Relaxed crystal structures

Cs8FeAu8I16Br7 (P1), relaxed in r2SCAN+rVV10:
{"group": "P1", "cell": {"a": 13.937, "b": 11.548, "c": 11.933, "alpha": 90.91, "beta": 64.67, "gamma": 115.49}, "sites": [["Cs", "1a", 0.25, 0.375, 0.625], ["Cs", "1a", 0.2604, 0.8801, 0.5983], ["Cs", "1a", 0.7468, 0.6033, 0.8804], ["Cs", "1a", 0.7576, 0.1505, 0.8769], ["Cs", "1a", 0.2686, 0.8464, 0.184], ["Cs", "1a", 0.2689, 0.4247, 0.1675], ["Cs", "1a", 0.7498, 0.1187, 0.4095], ["Cs", "1a", 0.7403, 0.6185, 0.4161], ["Au", "1a", 0.0363, 0.0436, -0.0144], ["Au", "1a", 0.0071, 0.005, 0.5045], ["Au", "1a", 0.5143, 0.2509, 0.2706], ["Au", "1a", 0.4485, 0.2121, 0.8069], ["Au", "1a", -0.0046, 0.4999, 0.5232], ["Au", "1a", 0.0185, 0.5208, 0.0195], ["Au", "1a", 0.5145, 0.7445, 0.7792], ["Au", "1a", 0.5295, 0.7578, 0.2773], ["I", "1a", 0.1064, 0.0636, 0.1654], ["I", "1a", -0.001, 0.0084, 0.787], ["I", "1a", 0.0045, 0.2654, 0.5132], ["I", "1a", -0.0045, 0.7389, 0.5209], ["I", "1a", 0.5081, 0.2491, 0.4972], ["I", "1a", 0.4964, 0.2411, 0.0569], ["I", "1a", 0.4212, 0.4215, 0.8176], ["I", "1a", 0.4198, 0.9726, 0.818], ["I", "1a", 0.016, 0.5131, 0.7363], ["I", "1a", -0.0113, 0.4955, 0.303], ["I", "1a", 0.0482, 0.7824, -0.0152], ["I", "1a", -0.008, 0.2636, 0.0211], ["I", "1a", 0.5415, 0.7703, 0.9824], ["I", "1a", 0.4912, 0.7392, 0.5737], ["I", "1a", 0.5358, 0.0216, 0.2573], ["I", "1a", 0.5158, 0.4927, 0.2713], ["Fe", "1a", 0.233, 0.0203, 0.9418], ["Br", "1a", 0.2267, 0.112, 0.4073], ["Br", "1a", 0.7992, 0.4376, 0.1086], ["Br", "1a", 0.7014, 0.3418, 0.6777], ["Br", "1a", 0.3071, 0.6509, 0.3799], ["Br", "1a", 0.237, 0.6114, 0.9402], ["Br", "1a", 0.7889, 0.8969, 0.5942], ["Br", "1a", 0.7493, 0.862, 0.1883]]}

Cs8MnAu8I15Br8 (P1), relaxed in r2SCAN+rVV10:
{"group": "P1", "cell": {"a": 14.086, "b": 11.749, "c": 11.431, "alpha": 90.04, "beta": 65.55, "gamma": 114.47}, "sites": [["Cs", "1a", 0.25, 0.375, 0.625], ["Cs", "1a", 0.2403, 0.8416, 0.6373], ["Cs", "1a", 0.7637, 0.6121, 0.8802], ["Cs", "1a", 0.751, 0.1234, 0.8704], ["Cs", "1a", 0.2604, 0.8061, 0.1215], ["Cs", "1a", 0.2808, 0.4154, 0.1124], ["Cs", "1a", 0.7155, 0.1096, 0.3926], ["Cs", "1a", 0.7407, 0.5843, 0.3741], ["Au", "1a", -0.0015, 0.065, -0.1021], ["Au", "1a", -0.0063, -0.0246, 0.3625], ["Au", "1a", 0.4921, 0.2348, 0.2479], ["Au", "1a", 0.4959, 0.2372, 0.7495], ["Au", "1a", 0.0014, 0.4795, 0.494], ["Au", "1a", -0.002, 0.4789, -0.0022], ["Au", "1a", 0.5053, 0.7411, 0.7454], ["Au", "1a", 0.5087, 0.7428, 0.2452], ["Mn", "1a", 0.0954, 0.0237, 0.0792], ["I", "1a", 0.0054, -0.0277, 0.6939], ["I", "1a", 0.0054, 0.2557, 0.4906], ["I", "1a", 0.0005, 0.7053, 0.4895], ["I", "1a", 0.4731, 0.2229, 0.4957], ["I", "1a", 0.516, 0.252, -0.0021], ["I", "1a", 0.5125, 0.5155, 0.7409], ["I", "1a", 0.4908, 0.9635, 0.7577], ["I", "1a", -0.0002, 0.481, 0.7443], ["I", "1a", -0.0068, 0.4728, 0.2514], ["I", "1a", 0.0122, 0.7885, 0.0386], ["I", "1a", -0.0007, 0.1865, 0.0865], ["I", "1a", 0.5375, 0.7551, 0.9659], ["I", "1a", 0.4861, 0.7325, 0.5175], ["I", "1a", 0.4854, 0.0028, 0.2488], ["I", "1a", 0.5002, 0.4674, 0.2498], ["Br", "1a", 0.2761, 0.1439, 0.8512], ["Br", "1a", 0.204, 0.0774, 0.222], ["Br", "1a", 0.782, 0.372, 0.1062], ["Br", "1a", 0.7117, 0.3362, 0.6304], ["Br", "1a", 0.2917, 0.628, 0.3507], ["Br", "1a", 0.2147, 0.581, 0.8885], ["Br", "1a", 0.7874, 0.8768, 0.5043], ["Br", "1a", 0.7243, 0.8546, 0.144]]}

Cs8CoAu8I16Br7 (P1), relaxed in r2SCAN+rVV10:
{"group": "P1", "cell": {"a": 14.054, "b": 11.54, "c": 11.904, "alpha": 90.01, "beta": 63.91, "gamma": 114.4}, "sites": [["Cs", "1a", 0.25, 0.375, 0.625], ["Cs", "1a", 0.254, 0.8427, 0.5916], ["Cs", "1a", 0.7627, 0.6192, 0.8964], ["Cs", "1a", 0.7537, 0.1074, 0.8501], ["Cs", "1a", 0.2693, 0.8394, 0.1754], ["Cs", "1a", 0.2729, 0.4047, 0.1477], ["Cs", "1a", 0.7447, 0.1057, 0.4105], ["Cs", "1a", 0.73, 0.5795, 0.423], ["Au", "1a", 0.0675, 0.0655, -0.0434], ["Au", "1a", 0.0082, -0.0189, 0.4899], ["Au", "1a", 0.5117, 0.2278, 0.2562], ["Au", "1a", 0.4414, 0.1853, 0.7935], ["Au", "1a", -0.0085, 0.4747, 0.5143], ["Au", "1a", 0.0071, 0.4908, 0.0117], ["Au", "1a", 0.5102, 0.7225, 0.7593], ["Au", "1a", 0.5248, 0.7324, 0.2554], ["I", "1a", 0.1231, 0.0553, 0.1396], ["I", "1a", 0.0358, 0.0096, 0.7587], ["I", "1a", 0.0129, 0.2493, 0.4978], ["I", "1a", -0.012, 0.7094, 0.517], ["I", "1a", 0.488, 0.2136, 0.4918], ["I", "1a", 0.5174, 0.2363, 0.0293], ["I", "1a", 0.4369, 0.4076, 0.7919], ["I", "1a", 0.4118, 0.9461, 0.8072], ["I", "1a", -0.0052, 0.4771, 0.7367], ["I", "1a", 0.0013, 0.4835, 0.2856], ["I", "1a", 0.0462, 0.7548, -0.0165], ["I", "1a", -0.0535, 0.2214, 0.0328], ["I", "1a", 0.5259, 0.7417, 0.9688], ["I", "1a", 0.5049, 0.7291, 0.5443], ["I", "1a", 0.5365, 0.0058, 0.242], ["I", "1a", 0.5046, 0.4596, 0.2654], ["Co", "1a", 0.223, -0.0132, 0.9176], ["Br", "1a", 0.2258, 0.0796, 0.383], ["Br", "1a", 0.7911, 0.4291, 0.1271], ["Br", "1a", 0.7029, 0.3056, 0.653], ["Br", "1a", 0.3045, 0.6294, 0.3662], ["Br", "1a", 0.2249, 0.563, 0.9005], ["Br", "1a", 0.7913, 0.8801, 0.5931], ["Br", "1a", 0.7425, 0.8307, 0.1492]]}

Cs8NiAu8I15Br8 (P1), relaxed in r2SCAN+rVV10:
{"group": "P1", "cell": {"a": 14.049, "b": 11.706, "c": 11.423, "alpha": 89.9, "beta": 65.82, "gamma": 114.49}, "sites": [["Cs", "1a", 0.25, 0.375, 0.625], ["Cs", "1a", 0.2404, 0.8488, 0.641], ["Cs", "1a", 0.7645, 0.6124, 0.8745], ["Cs", "1a", 0.7528, 0.1272, 0.8688], ["Cs", "1a", 0.2634, 0.8138, 0.1179], ["Cs", "1a", 0.281, 0.4156, 0.1119], ["Cs", "1a", 0.7231, 0.1123, 0.3906], ["Cs", "1a", 0.7467, 0.6007, 0.3695], ["Au", "1a", -0.0007, 0.061, -0.0989], ["Au", "1a", -0.0154, -0.0258, 0.3672], ["Au", "1a", 0.4933, 0.2376, 0.2465], ["Au", "1a", 0.4963, 0.2402, 0.7466], ["Au", "1a", 0.0036, 0.4839, 0.4909], ["Au", "1a", 0, 0.4856, -0.005], ["Au", "1a", 0.5052, 0.7433, 0.7451], ["Au", "1a", 0.5104, 0.7458, 0.2444], ["Ni", "1a", 0.0981, 0.0347, 0.0548], ["I", "1a", 0.0027, -0.0259, 0.6948], ["I", "1a", 0.0062, 0.2585, 0.4878], ["I", "1a", 0.0039, 0.7111, 0.4858], ["I", "1a", 0.4812, 0.2305, 0.4911], ["I", "1a", 0.5103, 0.2497, -0.0005], ["I", "1a", 0.5104, 0.5161, 0.7403], ["I", "1a", 0.4942, 0.968, 0.7547], ["I", "1a", 0.0027, 0.4853, 0.7395], ["I", "1a", -0.0053, 0.478, 0.2499], ["I", "1a", 0.0231, 0.8003, 0.0337], ["I", "1a", 0.0065, 0.1948, 0.0802], ["I", "1a", 0.539, 0.7572, 0.9639], ["I", "1a", 0.4857, 0.7355, 0.5179], ["I", "1a", 0.4871, 0.0059, 0.2502], ["I", "1a", 0.502, 0.4705, 0.2474], ["Br", "1a", 0.2769, 0.1421, 0.8398], ["Br", "1a", 0.1879, 0.0707, 0.2035], ["Br", "1a", 0.7843, 0.3801, 0.1019], ["Br", "1a", 0.7133, 0.3419, 0.6332], ["Br", "1a", 0.2935, 0.6309, 0.348], ["Br", "1a", 0.2163, 0.586, 0.887], ["Br", "1a", 0.7834, 0.8792, 0.5278], ["Br", "1a", 0.7261, 0.8579, 0.1453]]}

Cs8CuAu8I16Br7 (P1), relaxed in r2SCAN+rVV10:
{"group": "P1", "cell": {"a": 13.835, "b": 11.547, "c": 11.863, "alpha": 91.49, "beta": 64.58, "gamma": 114.55}, "sites": [["Cs", "1a", 0.25, 0.375, 0.625], ["Cs", "1a", 0.2377, 0.8653, 0.6024], ["Cs", "1a", 0.7361, 0.5994, 0.8872], ["Cs", "1a", 0.7522, 0.1341, 0.8662], ["Cs", "1a", 0.2426, 0.8358, 0.1747], ["Cs", "1a", 0.2635, 0.4169, 0.1344], ["Cs", "1a", 0.7439, 0.1128, 0.3939], ["Cs", "1a", 0.7319, 0.62, 0.3953], ["Au", "1a", 0.0347, 0.0147, -0.0259], ["Au", "1a", -0.0058, -0.0117, 0.497], ["Au", "1a", 0.4976, 0.2426, 0.2623], ["Au", "1a", 0.4606, 0.235, 0.7824], ["Au", "1a", -0.0155, 0.4837, 0.5119], ["Au", "1a", 0.0003, 0.4969, 0.0067], ["Au", "1a", 0.4949, 0.7603, 0.7694], ["Au", "1a", 0.5123, 0.751, 0.2646], ["I", "1a", 0.0799, 0.0439, 0.1707], ["I", "1a", -0.0055, -0.0093, 0.7785], ["I", "1a", 0.011, 0.2614, 0.4941], ["I", "1a", -0.0275, 0.7139, 0.5191], ["I", "1a", 0.4978, 0.2447, 0.4882], ["I", "1a", 0.4814, 0.2319, 0.0449], ["I", "1a", 0.4698, 0.4652, 0.7763], ["I", "1a", 0.3804, 0.9801, 0.8224], ["I", "1a", 0.0037, 0.4984, 0.7255], ["I", "1a", -0.0205, 0.4808, 0.291], ["I", "1a", -0.0058, 0.7274, 0.011], ["I", "1a", 0.0067, 0.2665, -0.0023], ["I", "1a", 0.5202, 0.7719, 0.9748], ["I", "1a", 0.4813, 0.7529, 0.5574], ["I", "1a", 0.5123, 0.0154, 0.2522], ["I", "1a", 0.498, 0.4779, 0.2631], ["Cu", "1a", 0.2513, 0.0869, 0.9542], ["Br", "1a", 0.2124, 0.0844, 0.4022], ["Br", "1a", 0.7781, 0.384, 0.1027], ["Br", "1a", 0.7067, 0.3098, 0.6565], ["Br", "1a", 0.2919, 0.6427, 0.3652], ["Br", "1a", 0.2224, 0.6086, 0.9112], ["Br", "1a", 0.777, 0.8916, 0.5872], ["Br", "1a", 0.7313, 0.8551, 0.1691]]}

Cs8Au8RuI15Br8 (P1), relaxed in r2SCAN+rVV10:
{"group": "P1", "cell": {"a": 14.063, "b": 11.722, "c": 11.425, "alpha": 89.92, "beta": 65.57, "gamma": 114.27}, "sites": [["Cs", "1a", 0.25, 0.375, 0.625], ["Cs", "1a", 0.2424, 0.8414, 0.6293], ["Cs", "1a", 0.7625, 0.6099, 0.8765], ["Cs", "1a", 0.7543, 0.1234, 0.8671], ["Cs", "1a", 0.2634, 0.8106, 0.1206], ["Cs", "1a", 0.2828, 0.4149, 0.1072], ["Cs", "1a", 0.7172, 0.1117, 0.3925], ["Cs", "1a", 0.7419, 0.5863, 0.3705], ["Au", "1a", -0.0004, 0.0585, -0.0955], ["Au", "1a", -0.0052, -0.0207, 0.3634], ["Au", "1a", 0.4931, 0.2335, 0.2479], ["Au", "1a", 0.4968, 0.2388, 0.7489], ["Au", "1a", 0.0029, 0.4812, 0.4916], ["Au", "1a", -0.0002, 0.4787, -0.0047], ["Au", "1a", 0.5069, 0.743, 0.7434], ["Au", "1a", 0.5108, 0.7412, 0.2432], ["Ru", "1a", 0.0951, 0.0177, 0.0823], ["I", "1a", 0.0047, -0.0272, 0.6969], ["I", "1a", 0.0076, 0.2568, 0.4878], ["I", "1a", 0.0011, 0.7074, 0.487], ["I", "1a", 0.4714, 0.2215, 0.4978], ["I", "1a", 0.5168, 0.2496, -0.0027], ["I", "1a", 0.5175, 0.5187, 0.7374], ["I", "1a", 0.4889, 0.9641, 0.7564], ["I", "1a", 0.0008, 0.4821, 0.7411], ["I", "1a", -0.0041, 0.4756, 0.2493], ["I", "1a", 0.0172, 0.787, 0.0292], ["I", "1a", 0.0002, 0.1862, 0.089], ["I", "1a", 0.5388, 0.7566, 0.9639], ["I", "1a", 0.4879, 0.733, 0.5155], ["I", "1a", 0.4892, 0.0027, 0.2479], ["I", "1a", 0.4999, 0.4655, 0.2488], ["Br", "1a", 0.2788, 0.1588, 0.8565], ["Br", "1a", 0.2064, 0.0807, 0.2286], ["Br", "1a", 0.7838, 0.3725, 0.104], ["Br", "1a", 0.7133, 0.3358, 0.6286], ["Br", "1a", 0.2936, 0.6285, 0.348], ["Br", "1a", 0.2164, 0.5828, 0.8856], ["Br", "1a", 0.7881, 0.8781, 0.5043], ["Br", "1a", 0.7266, 0.8501, 0.1426]]}

Cs8Au8CrI15Br8 (P1), relaxed in r2SCAN+rVV10:
{"group": "P1", "cell": {"a": 13.937, "b": 11.796, "c": 11.383, "alpha": 89.71, "beta": 66.82, "gamma": 114.9}, "sites": [["Cs", "1a", 0.25, 0.375, 0.625], ["Cs", "1a", 0.2369, 0.8545, 0.6445], ["Cs", "1a", 0.7645, 0.6079, 0.8741], ["Cs", "1a", 0.7567, 0.1317, 0.871], ["Cs", "1a", 0.2614, 0.8452, 0.108], ["Cs", "1a", 0.2815, 0.3988, 0.1005], ["Cs", "1a", 0.7268, 0.1456, 0.3882], ["Cs", "1a", 0.7434, 0.558, 0.3738], ["Au", "1a", 0.002, 0.0694, -0.1123], ["Au", "1a", 0.0051, -0.014, 0.3531], ["Au", "1a", 0.4966, 0.238, 0.2443], ["Au", "1a", 0.4945, 0.2409, 0.7467], ["Au", "1a", 0.0036, 0.485, 0.4896], ["Au", "1a", 0.0052, 0.4891, -0.0091], ["Au", "1a", 0.5129, 0.7497, 0.7347], ["Au", "1a", 0.5098, 0.7436, 0.2398], ["Cr", "1a", -0.1002, -0.0732, 0.181], ["I", "1a", -0.0031, -0.0292, 0.689], ["I", "1a", 0.0007, 0.2588, 0.4919], ["I", "1a", 0.0035, 0.7102, 0.4838], ["I", "1a", 0.4671, 0.2228, 0.4971], ["I", "1a", 0.5166, 0.2503, -0.0044], ["I", "1a", 0.5209, 0.5274, 0.7298], ["I", "1a", 0.5061, 0.9725, 0.7438], ["I", "1a", 0.0043, 0.488, 0.7401], ["I", "1a", 0.0091, 0.4856, 0.2389], ["I", "1a", -0.008, 0.7844, 0.0418], ["I", "1a", -0.0036, 0.1894, 0.0776], ["I", "1a", 0.5302, 0.7551, 0.9679], ["I", "1a", 0.485, 0.7401, 0.5076], ["I", "1a", 0.4933, 0.0092, 0.2466], ["I", "1a", 0.5048, 0.4693, 0.2441], ["Br", "1a", 0.2784, 0.139, 0.8591], ["Br", "1a", 0.2142, 0.0923, 0.2729], ["Br", "1a", 0.7873, 0.3757, 0.098], ["Br", "1a", 0.7122, 0.3441, 0.636], ["Br", "1a", 0.2923, 0.6313, 0.3353], ["Br", "1a", 0.2226, 0.5977, 0.8836], ["Br", "1a", 0.7926, 0.8819, 0.4347], ["Br", "1a", 0.7319, 0.8584, 0.117]]}

Cs8MnAu8I15Br8 (P1), relaxed in HSEsol:
{"group": "P1", "cell": {"a": 14.214, "b": 11.741, "c": 11.45, "alpha": 89.94, "beta": 65.32, "gamma": 114.1}, "sites": [["Cs", "1a", 0.25, 0.375, 0.625], ["Cs", "1a", 0.2352, 0.8254, 0.6411], ["Cs", "1a", 0.7615, 0.6037, 0.8843], ["Cs", "1a", 0.7449, 0.1168, 0.8733], ["Cs", "1a", 0.2532, 0.7901, 0.1312], ["Cs", "1a", 0.2769, 0.4071, 0.1208], ["Cs", "1a", 0.7137, 0.0998, 0.394], ["Cs", "1a", 0.7444, 0.5711, 0.3791], ["Au", "1a", -0.0034, 0.0518, -0.0977], ["Au", "1a", -0.0066, -0.0342, 0.3648], ["Au", "1a", 0.4927, 0.2305, 0.2491], ["Au", "1a", 0.491, 0.2278, 0.7536], ["Au", "1a", -0.0015, 0.4678, 0.5014], ["Au", "1a", -0.0041, 0.4679, 0.0036], ["Au", "1a", 0.5016, 0.7328, 0.7471], ["Au", "1a", 0.5056, 0.737, 0.246], ["Mn", "1a", 0.1019, 0.0184, 0.0735], ["I", "1a", 0.0018, -0.0442, 0.7027], ["I", "1a", 0.0049, 0.2477, 0.4997], ["I", "1a", -0.0042, 0.6903, 0.4962], ["I", "1a", 0.4731, 0.2168, 0.4914], ["I", "1a", 0.5136, 0.247, 0.0059], ["I", "1a", 0.5089, 0.51, 0.7424], ["I", "1a", 0.4859, 0.9514, 0.7605], ["I", "1a", -0.0037, 0.4713, 0.7507], ["I", "1a", -0.0075, 0.4596, 0.2571], ["I", "1a", 0.0147, 0.7814, 0.045], ["I", "1a", -0.0012, 0.1737, 0.0879], ["I", "1a", 0.5298, 0.7449, 0.9645], ["I", "1a", 0.486, 0.7269, 0.5224], ["I", "1a", 0.4838, -0.0003, 0.2498], ["I", "1a", 0.5018, 0.4613, 0.2515], ["Br", "1a", 0.2787, 0.1425, 0.8469], ["Br", "1a", 0.1996, 0.0661, 0.2232], ["Br", "1a", 0.7844, 0.3652, 0.1109], ["Br", "1a", 0.701, 0.32, 0.6383], ["Br", "1a", 0.2941, 0.6222, 0.3545], ["Br", "1a", 0.2082, 0.5678, 0.8947], ["Br", "1a", 0.7894, 0.8676, 0.4983], ["Br", "1a", 0.7157, 0.8503, 0.139]]}
